Relaxed point defects in SrIn2S4 (Cccm)

Each is one defect in a periodic cell, named by the atoms that it adds and removes. Nearby atoms may have rearranged, and its site needn't be the most stable one. Unless it was free, the lattice is the bulk crystal's, which may come from another functional.

In in place of one S atom (In17S31Sr8, charge -3), relaxed in r2SCAN:
56
Lattice="6.5667 10.5256 0 6.5667 -10.5256 0 6.5667 0 -10.6366" pbc="T T T"
In 13.139 -2.946 -10.624
In 9.867 -2.384 -10.572
S 8.01 -0.794 -10.613
S 14.51 -0.787 -10.635
S 11.678 0.727 -10.621
In 16.368 2.303 -10.616
S 14.927 6.074 -10.578
In 9.6 2.236 -10.155
S 14.703 2.599 -8.783
S 11.468 8.016 -8.82
S 11.518 -2.715 -8.741
In 14.126 -6.658 -8.492
Sr 6.547 -0.081 -7.99
Sr 13.078 0.028 -7.976
Sr 10.24 5.424 -7.961
Sr 9.793 -5.398 -7.908
S 12.057 -7.886 -7.383
S 8.202 -2.638 -7.197
S 14.781 -2.598 -7.163
S 11.513 2.69 -7.138
In 9.864 -8.076 -5.406
S 8.115 0.737 -5.356
S 7.997 -5.637 -5.307
S 11.249 -4.484 -5.311
In 6.676 -3.255 -5.26
In 13.126 -2.912 -5.328
In 9.779 -2.34 -5.292
S 5.249 -0.883 -5.321
S 11.66 -0.823 -5.325
S 14.379 0.716 -5.347
In 9.89 2.406 -5.291
In 9.817 8.283 -5.281
In 6.582 2.803 -5.169
In 13.17 2.898 -5.226
S 8.401 4.451 -5.172
S 11.107 6.095 -5.213
S 8.219 -2.607 -3.38
S 11.477 2.639 -3.401
S 8.172 7.933 -3.435
S 5.1 2.563 -3.285
Sr 9.847 -5.447 -2.662
Sr 13.177 0.041 -2.691
Sr 6.52 -0.036 -2.645
Sr 9.731 5.237 -2.593
S 8.326 -8.009 -2.061
S 11.537 -2.651 -1.945
S 8.216 2.532 -1.872
S 4.9 -2.679 -1.824
In 6.565 -7.621 -0.246
S 4.461 -6.052 -0.073
S 8.528 -4.393 -0.053
In 9.898 -2.216 -0.143
S 11.586 0.657 -0.083
In 6.49 2.819 -0.096
S 4.762 4.498 0
In 6.521 7.628 -0.035

In in place of one S atom (In17S31Sr8, charge +2, atomic moments summing to 0.6 μB), relaxed in r2SCAN:
56
Lattice="6.5667 10.5256 0 6.5667 -10.5256 0 6.5667 0 -10.6366" pbc="T T T"
S 18.255 0.826 -10.619
S 14.907 6.103 -10.627
In 16.273 -0.953 -9.082
S 11.459 -2.648 -8.8
S 14.811 2.616 -8.798
S 8.28 2.653 -8.776
S 11.606 7.94 -8.604
Sr 9.786 -5.237 -7.963
Sr 9.883 5.328 -8.011
Sr 6.741 0.06 -7.926
Sr 12.924 0.086 -7.884
S 11.486 -7.875 -7.241
S 14.773 -2.576 -7.213
S 11.476 2.7 -7.165
S 8.255 -2.585 -7.136
In 9.849 -8.153 -5.395
S 11.285 -4.455 -5.35
In 6.527 -2.865 -5.419
S 5.108 -0.754 -5.363
S 14.53 0.836 -5.352
In 6.531 2.978 -5.38
S 8.394 4.548 -5.353
S 8.416 -6.021 -5.321
In 13.132 -2.875 -5.286
In 9.857 -2.352 -5.279
S 11.686 -0.764 -5.29
S 7.992 0.871 -5.287
In 9.854 2.441 -5.288
In 13.1 2.963 -5.286
S 11.256 6.09 -5.296
In 9.816 8.195 -5.295
S 4.906 2.641 -3.51
S 8.199 7.942 -3.454
S 8.186 -2.55 -3.423
S 11.481 2.686 -3.421
Sr 6.38 0.082 -2.773
Sr 9.921 -5.382 -2.715
Sr 13.151 0.025 -2.692
Sr 9.747 5.307 -2.686
S 11.529 -2.704 -1.994
S 8.268 -7.958 -1.868
S 4.869 -2.628 -1.868
S 8.216 2.617 -1.883
In 9.285 -2.15 -1.025
S 8.408 -4.411 -0.107
In 6.676 -7.646 -0.004
S 4.823 -6.02 -0.012
In 6.113 -3.714 -0.029
In 3.219 -2.303 -0.006
S 1.352 -0.766 -0.007
S 5.263 0.791 -0.009
In 3.341 2.326 0
In 9.828 2.382 -0.045
In 6.615 2.987 -0.004
S 4.711 4.488 -0.013
In 6.412 7.657 0

In in place of one Sr atom (In17S32Sr7, charge +1), relaxed in r2SCAN:
56
Lattice="6.5667 10.5256 0 6.5667 -10.5256 0 6.5667 0 -10.6366" pbc="T T T"
In 13.129 -7.686 -10.552
S 15.079 -4.336 -10.621
In 16.474 -2.186 -10.633
S 18.246 0.755 -10.62
In 9.832 2.434 -10.621
S 15.03 6.097 -10.621
In 9.882 -2.309 -10.482
S 7.92 -0.778 -10.174
S 14.775 2.647 -8.804
S 8.247 2.739 -8.762
S 11.561 -2.657 -8.709
S 11.57 7.972 -8.719
Sr 9.93 -5.352 -7.996
Sr 13.146 0.047 -7.985
Sr 9.806 5.261 -7.993
In 6.803 -0.774 -7.74
S 11.363 -7.949 -7.261
S 11.537 2.669 -7.269
S 14.77 -2.631 -7.178
S 8.162 -2.842 -7.054
S 7.934 0.686 -5.695
S 5.267 -0.922 -5.456
In 9.839 2.288 -5.521
In 6.486 2.849 -5.515
S 8.38 4.369 -5.362
In 9.821 -8.156 -5.332
S 8.369 -6.033 -5.281
S 11.283 -4.457 -5.272
In 13.154 -2.879 -5.299
S 11.675 -0.785 -5.32
S 14.521 0.808 -5.305
In 13.07 2.915 -5.314
S 11.207 5.987 -5.257
In 9.836 8.156 -5.344
In 9.847 -2.367 -5.221
In 6.596 -3.146 -5.086
S 11.362 2.547 -3.545
S 4.96 2.586 -3.54
S 8.235 7.951 -3.441
S 8.235 -2.605 -3.341
Sr 6.52 0.04 -2.676
Sr 13.065 0.074 -2.652
Sr 9.784 5.202 -2.654
Sr 9.861 -5.293 -2.626
S 11.528 -2.568 -1.85
S 8.186 2.61 -1.911
S 8.179 -7.896 -1.836
S 4.863 -2.542 -1.801
S 4.714 -6.087 -0.047
In 6.571 -2.862 -0.001
S 7.982 -0.712 -0.003
S 5.102 0.829 -0.017
In 9.822 2.317 -0.039
In 6.588 2.91 -0.022
S 4.768 4.534 -0.024
In 6.545 7.554 -0.014

One interstitial Sr atom (In32S64Sr17, charge +2), relaxed in r2SCAN:
113
Lattice="-9.8501 5.2628 10.6366 -9.8501 5.2628 -10.6366 3.2834 -15.7884 0" pbc="T T T"
S -8.246 -2.661 -8.757
Sr -6.594 -10.498 -7.981
Sr -7.06 0.007 -7.979
S -8.206 -7.884 -7.174
S -8.255 2.67 -7.195
S -5.095 0.805 -5.451
In -6.6 2.935 -5.363
S -5.142 -9.716 -5.312
In -9.824 -8.178 -5.314
In -3.263 -8.165 -5.314
In -6.586 -7.6 -5.309
S -11.269 -6.059 -5.321
S -4.71 -6.043 -5.31
S -8.394 -4.452 -5.341
In -6.549 -2.874 -5.301
In -9.882 -2.374 -5.305
S -8.024 -0.788 -5.273
S -11.715 0.798 -5.32
In -9.858 2.369 -5.295
In -13.161 2.918 -5.313
S -11.288 4.478 -5.307
S -8.182 2.63 -3.478
S -8.214 -7.886 -3.433
S -1.642 -7.895 -3.442
S -11.491 -2.631 -3.434
S -4.955 -2.648 -3.407
S -14.771 2.625 -3.432
Sr -6.57 -10.501 -2.672
Sr -9.84 -5.22 -2.687
Sr -13.143 -0.043 -2.688
Sr 0.006 -10.493 -2.63
Sr -3.289 -5.296 -2.63
Sr -6.57 0.008 -2.649
S -14.773 -2.647 -1.869
S -8.21 -2.617 -1.868
S -1.674 -2.61 -1.897
S -11.458 2.615 -1.916
S -4.893 2.611 -1.897
S -14.809 7.911 -1.915
S -4.96 -7.9 -1.84
In -9.849 -8.07 -0.136
In -13.136 2.809 -0.139
S -8.384 4.47 -0.057
S -17.883 6.054 -0.058
S 1.87 -14.996 -0.01
In -0.001 -13.441 -0.004
S 1.434 -11.319 0.008
S -1.432 -9.735 0.002
In -3.288 -8.163 -0.023
In -6.538 -7.588 0.045
In 0.004 -7.625 -0.021
S -1.852 -6.054 0.002
S -8.4 -6.022 -0.004
S -11.269 -4.469 0.001
S -4.716 -4.469 0.008
In -13.153 -2.922 0.002
In -6.593 -2.912 -0.001
In -0.048 -2.886 -0.035
In -16.39 -2.352 -0.001
In -9.83 -2.343 0.002
In -3.282 -2.346 -0.004
S -11.714 -0.794 0.001
S -5.154 -0.793 -0.01
S -14.582 0.759 -0.005
S -8.01 0.811 0.004
In -16.446 2.323 0.047
In -9.861 2.384 -0.022
In -6.52 2.885 -0.034
In -16.408 8.141 -0.022
S -18.258 9.714 0.004
S -8.04 -9.72 0.133
S -14.945 4.457 0.135
S -1.644 -2.629 1.847
S -4.922 2.63 1.847
S -11.542 2.717 1.824
S -14.727 7.808 1.825
S -4.887 -7.865 1.878
S -14.772 -2.631 1.868
S -8.211 -2.632 1.868
Sr -6.076 -10.53 2.657
Sr -0.012 -10.548 2.662
Sr -9.849 -5.237 2.659
Sr -3.272 -5.239 2.663
Sr -13.134 -0.025 2.659
Sr -6.539 -0.026 2.655
Sr -13.133 5.262 2.659
S -8.163 2.595 3.441
S -8.264 -7.979 3.488
S -1.642 -7.894 3.457
S -11.491 -2.631 3.457
S -4.928 -2.639 3.463
S -14.718 2.718 3.488
S -11.322 4.456 5.186
In -3.25 -8.154 5.333
In -6.584 -7.654 5.338
S -4.739 -6.076 5.297
S -11.308 -6.02 5.321
S -8.422 -4.484 5.327
In -6.548 -2.923 5.327
In -9.869 -2.363 5.323
S -7.993 -0.809 5.325
S -11.676 0.757 5.32
S -5.129 0.787 5.329
In -9.817 2.327 5.273
In -6.56 2.896 5.341
S -5.108 -9.74 5.364
In -9.857 -8.067 5.451
In -13.127 2.804 5.453
S -8.181 -7.879 7.229
S -8.236 2.632 7.158
Sr -6.563 -0.024 7.965
Sr -9.848 5.254 7.987
S -8.174 -2.625 8.799
